Relaxed surfaces of Fe2O3 (R-3c)

Miller indices refer to the conventional cell with roughly a = 5.0 Å, c = 13.7 Å. A slab's termination, or an adsorbate's site, needn't be the most stable one. Unless it was free, the lattice is the bulk crystal's, which may come from another functional.

A (21-34) slab (28 Fe and 42 O atoms), relaxed in r2SCAN+U:
70
Lattice="5.4414 0 0 -0.7581 12.508 0 0 0 25.4801" pbc="T T F"
O 3.65 12.148 7.168
O 3.924 9 7.331
O 2.517 6.277 8.1
Fe 3.625 10.582 8.133
Fe 3.941 7.432 8.196
Fe 4.591 1.057 8.319
O -0.354 5.896 8.3
O 1.883 3.861 8.594
Fe 3.635 4.595 8.556
O 4.574 2.936 8.894
O 0.938 0.907 8.981
Fe 1.19 5.643 9.319
O -0.418 10.553 9.527
O 3.564 0.181 9.615
O 2.21 10.107 9.659
Fe 1.007 11.913 9.722
Fe 1.043 2.707 9.78
O 4.23 8.059 10.055
Fe 0.685 8.929 10.076
O 3.342 5.144 10.46
O 1.456 7.261 10.512
O 0.506 4.402 10.879
Fe 3.647 9.842 11.029
O 2.524 2.338 11.109
Fe 4.043 3.537 11.229
Fe 3.337 6.84 11.327
Fe 3.761 0.649 11.431
O 5.241 1.9 11.416
O 1.06 12.272 11.598
O 0.185 9.407 11.895
O 3.778 11.477 12.078
O 2.844 8.652 12.366
Fe 1.32 1.568 12.56
O 4.875 6.536 12.589
Fe 0.654 4.884 12.724
Fe 0.929 7.766 12.756
O 2.15 6.114 12.891
Fe 0.264 11.082 12.92
O 4.181 3.998 13.114
O 3.247 1.172 13.402
O 1.399 3.243 13.585
O 0.524 0.378 13.882
Fe 3.264 12.001 14.049
O 1.784 10.75 14.064
Fe 3.688 5.81 14.153
Fe 2.982 9.113 14.251
O 4.501 10.312 14.371
Fe 3.378 2.808 14.451
O 1.078 8.248 14.601
O 0.127 5.389 14.968
O 3.683 7.506 15.02
Fe 0.899 3.721 15.404
O 2.795 4.591 15.425
Fe 0.541 9.943 15.7
Fe 0.576 0.737 15.758
O 4.815 2.543 15.821
O 3.461 12.469 15.865
O 2.001 2.097 15.953
Fe 0.394 7.007 16.161
O 0.645 11.743 16.499
O 2.451 9.714 16.587
Fe 3.39 8.055 16.924
O -0.299 8.789 16.886
O 1.937 6.754 17.18
Fe 2.434 11.593 17.161
Fe 3.4 2.068 17.347
Fe 3.084 5.218 17.284
O 4.508 6.373 17.38
O 3.101 3.65 18.149
O 3.375 0.502 18.312

A (0 1 -1 11) slab (36 Fe and 54 O atoms), relaxed in r2SCAN+U:
90
Lattice="5.0481 0 0 2.5241 16.6755 0 0 0 26.053" pbc="T T F"
O 2.26 6.189 7.069
O 2.695 12.194 7.697
O 1.562 3.118 7.849
O 4.342 1.639 8.292
Fe 2.32 4.821 8.261
Fe 2.479 7.607 8.26
Fe 2.523 1.633 8.358
O 3.438 9.193 8.513
O 1.744 0.034 8.714
Fe 2.545 13.661 8.824
O 5.809 7.869 8.984
Fe 2.665 10.881 8.964
O 6.674 15.275 9.043
Fe 5.131 3.171 9.268
O 3.28 6.227 9.429
Fe 5.046 0.192 9.465
O 0.906 4.943 9.628
O 4.24 13.966 9.554
O 3.337 3.59 9.946
Fe 4.948 9.368 9.901
O 6.786 12.394 10.08
Fe 5.048 6.547 10.165
O 4.122 11.108 10.269
Fe 5.069 15.607 10.258
O 0.91 2.012 10.505
O 1.675 9.853 10.654
O 3.537 0.7 10.803
Fe 5.018 12.758 10.798
Fe 2.549 5.311 11.105
O 4.208 8.2 11.21
O 3.334 16.077 11.226
Fe 2.641 2.338 11.356
O 1.518 6.917 11.559
O 5.82 14.444 11.73
Fe 2.447 11.534 11.769
O 4.285 5.625 11.897
Fe 2.432 8.596 11.927
Fe 5.144 1.038 12.226
O 3.491 13.121 12.179
O 1.804 4.015 12.314
Fe 2.524 14.783 12.485
O 5.775 11.853 12.578
O 4.143 2.705 12.683
Fe 4.984 7.323 12.947
O 3.232 10.217 12.976
O 1.816 1.448 13.077
Fe 5.113 4.342 13.106
O 5.954 8.96 13.37
O 6.845 16.487 13.475
Fe 5.048 13.557 13.568
O 3.244 7.65 13.739
Fe 4.952 10.627 13.827
O 4.082 15.219 13.874
Fe 2.616 3.069 14.126
O 5.812 6.039 14.156
Fe 2.601 0.131 14.284
O 6.8 13.897 14.323
O 3.53 4.748 14.493
Fe 2.407 9.327 14.697
O 0.84 3.465 14.843
O 4.238 12.263 14.827
Fe 2.499 6.354 14.948
O 6.559 10.965 15.25
Fe 2.554 15.582 15.255
O 3.373 1.812 15.399
O 4.138 9.652 15.548
O 0.926 0.557 15.784
Fe 2.503 12.734 15.795
Fe 5.048 5.118 15.888
O 5.834 15.947 15.973
O 1.711 8.075 16.107
Fe 5.148 2.297 16.152
O 4.142 6.722 16.425
O 3.332 14.374 16.499
O 1.768 5.438 16.624
Fe 5.05 11.473 16.588
Fe 4.965 8.494 16.785
O 5.947 13.065 17.01
Fe 2.383 0.784 17.089
O 4.287 3.796 17.069
Fe 5.027 14.679 17.229
O 3.304 11.631 17.339
O 1.61 2.472 17.54
Fe 2.525 10.032 17.695
Fe 2.569 4.058 17.793
Fe 2.728 6.844 17.792
O 5.754 10.026 17.761
O 3.486 8.547 18.204
O 4.877 16.147 18.356
O 2.788 5.475 18.984

A (1 0 -1 10) slab (32 Fe and 48 O atoms), relaxed in r2SCAN+U:
80
Lattice="5.0481 0 0 0 15.2799 0 0 0 25.9722" pbc="T T F"
O 3.653 0.696 7.164
O 0.887 2.065 7.43
Fe 0.079 3.667 7.573
O 3.351 3.663 7.915
Fe 2.627 1.85 8.149
O 0.939 5.073 8.334
Fe 5.014 0.444 8.383
O 3.35 6.396 8.739
O 4.425 13.873 8.885
O 1.768 0.28 9.253
O 0.753 8.019 9.301
Fe 2.565 4.675 9.463
Fe 0.025 6.257 9.541
Fe 2.557 7.858 9.486
O 4.107 1.617 9.702
O 3.43 9.453 9.736
Fe 2.737 14.06 9.815
Fe 5.034 12.423 10.001
O 1.749 2.959 10.058
O 0.797 10.786 10.115
O 4.269 4.585 10.54
O 3.255 12.289 10.646
Fe 0.009 2.851 10.904
O 1.57 5.938 10.919
Fe 5.019 9.045 10.873
Fe 2.514 1.355 11.017
Fe 2.48 10.535 10.981
O 1.05 13.554 11.092
O 4.157 7.24 11.314
O 3.339 14.843 11.474
O 0.79 1.156 11.924
O 1.731 8.788 11.852
O 3.504 2.427 12.287
Fe 5.036 5.511 12.287
Fe 2.476 7.021 12.313
O 4.097 10.1 12.346
Fe 0.039 14.692 12.319
Fe 2.531 13.083 12.512
O 0.75 3.731 12.695
O 1.751 11.342 12.798
O 3.297 5.336 13.174
O 4.298 12.947 13.277
Fe 2.517 3.595 13.461
O 0.951 6.577 13.626
Fe 5.009 1.986 13.653
Fe 2.572 9.657 13.66
Fe 0.012 11.167 13.685
O 1.544 14.251 13.685
O 4.258 0.242 14.048
O 3.317 7.89 14.121
O 1.709 1.835 14.498
O 0.891 9.438 14.658
O 3.998 3.124 14.88
Fe 2.534 0.042 14.956
Fe 2.568 6.143 14.992
Fe 0.029 7.632 15.099
O 3.478 10.74 15.053
Fe 5.039 13.827 15.068
O 1.793 4.389 15.326
O 0.779 12.093 15.432
O 4.251 5.892 15.858
O 3.3 13.719 15.914
Fe 0.014 4.255 15.972
Fe 2.311 2.618 16.158
O 1.618 7.224 16.236
O 0.941 15.061 16.27
Fe 5.024 10.421 16.431
Fe 2.491 8.819 16.486
Fe 2.483 12.002 16.509
O 3.281 1.118 16.719
O 4.295 8.658 16.672
O 0.623 2.804 17.087
O 1.698 10.282 17.233
Fe 0.034 0.954 17.59
O 4.109 11.604 17.638
Fe 2.421 14.828 17.823
O 1.697 13.015 18.058
Fe 4.969 13.01 18.399
O 4.161 14.613 18.542
O 1.395 0.701 18.808

A (21-37) slab (36 Fe and 54 O atoms), relaxed in r2SCAN+U:
90
Lattice="8.9764 0 0 0.9599 8.9249 0 0 0 25.4949" pbc="T T F"
O 8.697 5.127 7.165
O 6.578 6.792 7.208
Fe 4.612 6.517 7.442
O 7.079 3.099 7.526
O 5.121 4.67 7.491
Fe 7.011 4.983 7.559
Fe 5.116 2.718 7.894
O 5.48 0.868 8.01
O 3.248 2.927 8.307
Fe 7.344 8.173 8.267
O 3.841 7.874 8.419
O 0.834 0.847 8.473
Fe 8.352 2.113 8.54
O 2.319 5.75 8.728
Fe 9.46 5.319 8.896
O 9.027 7.404 8.916
Fe 1.965 7.898 8.94
O 0.515 3.38 9.368
Fe 2.108 1.978 9.485
Fe 3.525 4.507 9.513
O 7.366 5.281 9.5
O 7.354 1.167 9.784
O 5.317 3.098 9.837
O 6.503 8 10.018
Fe 5.363 1.175 10.233
Fe 4.564 7.67 10.221
O 3.427 0.833 10.393
O 4.676 5.728 10.546
Fe 6.293 4.396 10.85
Fe 7.912 6.85 10.823
O 2.562 7.804 10.779
O 2.613 3.576 10.927
O 9.515 5.598 11.013
O 0.898 1.596 11.304
Fe 0.588 3.667 11.437
Fe 8.003 1.149 11.563
O 7.667 3.248 11.689
O 8.934 8.137 11.877
Fe 2.229 0.441 12.08
O 5.919 1.199 12.083
Fe 1.588 6.809 12.148
O 6.852 5.954 12.178
O 4.761 7.945 12.307
O 5.126 3.966 12.578
Fe 4.824 6.043 12.721
Fe 3.233 3.546 12.774
O 2.932 5.623 12.917
O 3.296 1.644 13.188
Fe 6.469 2.781 13.347
O 1.206 3.635 13.316
Fe 4.868 0.223 13.415
O 2.139 8.39 13.412
O 8.099 1.452 13.618
O 9.366 6.341 13.805
Fe 9.031 8.44 13.932
Fe 7.47 5.922 14.058
O 7.159 7.993 14.19
O 7.519 3.991 14.482
Fe 1.764 5.193 14.645
O 5.444 6.013 14.568
O 5.496 1.785 14.716
Fe 9.121 2.739 14.672
O 3.381 3.861 14.949
O 4.63 8.756 15.102
Fe 3.493 1.92 15.274
Fe 2.695 8.415 15.262
O 1.554 1.589 15.477
O 2.741 6.491 15.658
O 9.68 8.422 15.71
O 0.691 4.309 15.995
Fe 4.532 5.082 15.982
Fe 5.949 7.611 16.01
O 7.543 6.21 16.127
Fe 6.092 1.692 16.555
O 8.007 2.185 16.579
Fe 7.574 4.27 16.599
O 5.738 3.839 16.767
Fe 8.681 7.476 16.955
O 7.223 8.742 17.022
O 4.216 1.715 17.075
Fe 0.713 1.416 17.228
O 4.81 6.663 17.187
O 2.577 8.721 17.485
Fe 2.941 6.872 17.6
Fe 1.047 4.607 17.936
O 2.936 4.92 18.004
O 0.978 6.491 17.969
Fe 3.446 3.072 18.053
O 1.479 2.797 18.287
O 8.337 4.462 18.33

A (12-32) slab (28 Fe and 42 O atoms), relaxed in r2SCAN+U:
70
Lattice="7.4224 0 0 2.8776 8.5026 0 0 0 25.7446" pbc="T T F"
O 7.367 7.155 7.149
O 6.573 0.151 7.575
Fe 9.23 6.661 7.779
O 1.656 1.91 7.863
Fe 5.775 6.699 7.975
O 3.83 6.758 8.236
O 8.904 4.915 8.259
Fe 4.85 0.219 8.432
Fe 0.856 0.392 8.39
O 4.049 3.833 8.76
Fe 2.206 3.235 8.97
O 5.86 8.308 9.023
O 6.137 5.346 9.188
Fe 5.766 3.365 9.481
O 8.494 7.252 9.597
O 5.303 1.526 9.745
Fe 4.014 5.447 9.937
Fe 7.938 5.367 10.017
O 7.654 3.349 10.064
O 0.527 0.481 10.287
O 2.612 2.1 10.722
O 2.369 5.01 10.727
Fe 5.353 8.498 10.901
Fe 6.202 0.022 10.998
O 5.004 3.929 11.203
O 4.735 6.688 11.32
Fe 0.748 2.206 11.542
Fe 4.305 2.138 11.645
O 4.243 0.073 11.753
O 7.407 5.669 11.909
O 6.364 1.657 12.221
O 9.481 7.272 12.405
Fe 5.632 5.191 12.526
Fe 1.911 5.17 12.588
O 1.591 0.63 12.727
O 1.286 3.377 13.017
Fe 3.845 7.34 13.157
Fe 7.545 7.318 13.218
O 3.697 5.237 13.34
O 3.936 2.35 13.524
O 5.77 6.841 13.836
O 6.057 3.934 13.991
Fe 5.995 1.869 14.099
Fe 2.129 1.801 14.202
O 8.443 5.822 14.424
O 5.296 0.078 14.542
Fe 4.098 3.985 14.746
Fe 7.825 4.011 14.843
O 7.688 1.907 15.022
O 3.386 7.499 15.017
O 2.351 3.526 15.458
O 2.646 0.658 15.68
Fe 5.24 7.142 15.727
Fe 9.164 7.063 15.807
O 4.997 2.481 15.999
O 4.683 5.258 16.147
Fe 4.534 0.642 16.264
O 7.041 7.163 16.556
O 7.318 4.201 16.722
Fe 0.672 0.772 16.775
O 6.251 0.174 16.984
Fe 5.45 3.788 17.313
Fe 2.022 3.615 17.354
O 9.348 5.751 17.508
O 4.274 7.595 17.486
Fe 7.402 5.811 17.77
O 1.222 2.097 17.882
Fe 3.947 5.849 17.966
O 3.727 3.856 18.169
O 5.81 5.355 18.596

A (13-44) slab (36 Fe and 54 O atoms), relaxed in r2SCAN+U:
90
Lattice="7.4224 0 0 -1.1115 11.9449 0 0 0 25.3868" pbc="T T F"
O -0.034 6.849 7.13
Fe 1.821 6.272 7.717
O 2.037 8.275 7.746
Fe 5.781 6.345 7.869
O 1.472 4.465 7.952
O 3.841 6.329 8.172
O 4.048 3.383 8.332
O 4.504 10.031 8.289
Fe 0.325 8.262 8.618
Fe 3.734 8.449 8.597
Fe 2.297 2.938 8.866
O 6.12 4.841 8.924
Fe 5.778 2.747 8.951
O 5.4 0.966 9.093
O 5.865 7.786 9.132
O -0.524 11.783 9.432
O 0.277 2.737 9.531
O 1.081 6.64 9.581
Fe 5.064 11.197 9.573
Fe 4.141 4.872 9.708
Fe 0.447 4.766 9.764
O 2.649 1.37 9.975
Fe 1.206 11.292 10.04
O 0.773 9.397 10.073
O 2.408 4.255 10.381
O 3.401 8.274 10.488
O 5.029 3.162 10.738
O 3.072 11.167 10.67
Fe 0.613 1.314 10.845
Fe 4.418 1.228 10.893
Fe 5.356 7.758 11.04
Fe 1.662 7.74 11.144
O 5.475 9.819 11.127
O 4.744 5.895 11.241
O 6.349 0.767 11.53
O -0.017 4.768 11.66
O -0.297 7.665 11.853
O 0.477 11.592 11.862
Fe -0.216 9.763 12.011
Fe 3.596 9.819 11.957
Fe 5.633 4.194 12.24
Fe 1.913 4.156 12.272
O 1.29 2.336 12.434
O 2.06 6.281 12.351
O 1.808 9.186 12.575
O 3.947 1.265 12.812
O 3.695 4.17 13.036
O 4.465 8.114 12.953
Fe 0.122 6.256 13.146
Fe 3.842 6.295 13.114
Fe 2.16 0.632 13.43
Fe 5.971 0.687 13.375
O 6.053 2.786 13.534
O 4.166 10.803 13.525
O 5.772 5.683 13.727
O -0.594 9.684 13.857
O 1.011 4.556 14.146
Fe 4.093 2.711 14.242
O 0.28 0.632 14.26
Fe 0.399 2.692 14.347
Fe 5.143 9.136 14.542
Fe 1.337 9.223 14.494
O 0.726 7.289 14.648
O 1.571 11.229 14.717
O 2.355 2.176 14.899
O 3.347 6.196 15.006
O 4.982 1.053 15.313
Fe 3.437 11.104 15.347
O 3.106 9.08 15.412
Fe 5.308 5.684 15.623
Fe 1.615 5.578 15.678
O 4.675 3.811 15.806
Fe -0.421 11.198 15.814
O 5.478 7.714 15.855
O 5.168 10.612 15.955
O -0.11 2.665 16.255
O 0.355 9.485 16.294
Fe -0.023 7.703 16.436
O -0.365 5.61 16.463
Fe 3.458 7.512 16.521
Fe 2.021 2.001 16.789
Fe 5.43 2.188 16.769
O 1.251 0.419 17.098
O 1.707 7.067 17.055
O 1.914 4.122 17.215
O 4.283 5.986 17.435
Fe -0.026 4.106 17.518
O 3.719 2.175 17.641
Fe 3.934 4.179 17.67
O 5.789 3.602 18.257

A (11-26) slab (28 Fe and 42 O atoms), relaxed in r2SCAN+U:
70
Lattice="7.4224 0 0 -3.4333 8.0413 0 0 0 24.9952" pbc="T T F"
O 0.989 1.994 7.079
O -0.418 4.378 7.118
O -1.163 7.622 7.097
O 3.507 3.13 7.284
Fe 1.408 3.834 7.306
Fe 5.246 3.858 7.426
O 5.001 0.594 7.482
Fe 3.054 1.204 7.527
Fe 6.829 1.293 7.765
O 2.285 5.508 7.788
Fe -1.829 7.13 8.738
Fe 1.777 7.119 8.684
O 6.071 2.729 8.838
O 5.026 5.214 8.758
O 3.762 7.866 8.881
O 1.333 3.699 9.323
O 2.465 0.916 9.398
Fe -0.409 4.592 9.383
Fe 3.205 4.667 9.356
O 0.051 6.457 9.409
O 5.081 0.428 10.434
O 2.683 6.05 10.506
Fe 1.811 2.292 10.589
Fe 5.464 2.31 10.626
O 3.722 3.195 10.561
O -2.053 7.041 10.986
Fe -0.108 7.842 10.981
Fe 3.593 7.835 10.998
O 0.021 1.706 11.114
O -1.029 4.19 11.146
O 2.701 1.27 12.157
O 1.642 3.734 12.167
Fe 2.082 5.634 12.302
Fe -1.648 5.658 12.282
O 0.316 6.468 12.313
O 5.34 2.285 12.683
Fe -0.118 3.095 12.713
Fe 3.574 3.119 12.693
O 4.015 5.019 12.828
O 2.955 7.484 12.839
O -0.737 4.563 13.85
O -1.787 7.047 13.881
Fe 2.063 0.918 13.997
Fe 5.765 0.911 14.015
O 0.287 1.712 14.009
O 1.935 5.558 14.435
Fe 0.192 6.443 14.369
Fe 3.845 6.461 14.406
O 2.974 2.703 14.489
O 4.009 0.284 14.562
O 5.605 2.297 15.586
Fe 2.451 4.086 15.639
Fe -1.357 4.162 15.612
O 3.191 7.838 15.597
O 4.323 5.054 15.672
O 1.895 0.887 16.114
O 0.63 3.539 16.237
O -0.415 6.024 16.157
Fe 0.063 1.623 16.257
Fe 3.88 1.635 16.311
O 3.372 3.245 17.207
Fe -1.172 7.46 17.23
O 4.089 0.118 17.513
Fe 2.603 7.549 17.468
Fe 0.41 4.895 17.569
Fe 4.248 4.919 17.689
O 2.149 5.623 17.711
O 6.82 1.131 17.898
O -1.349 4.376 17.878
O -2.755 6.759 17.916
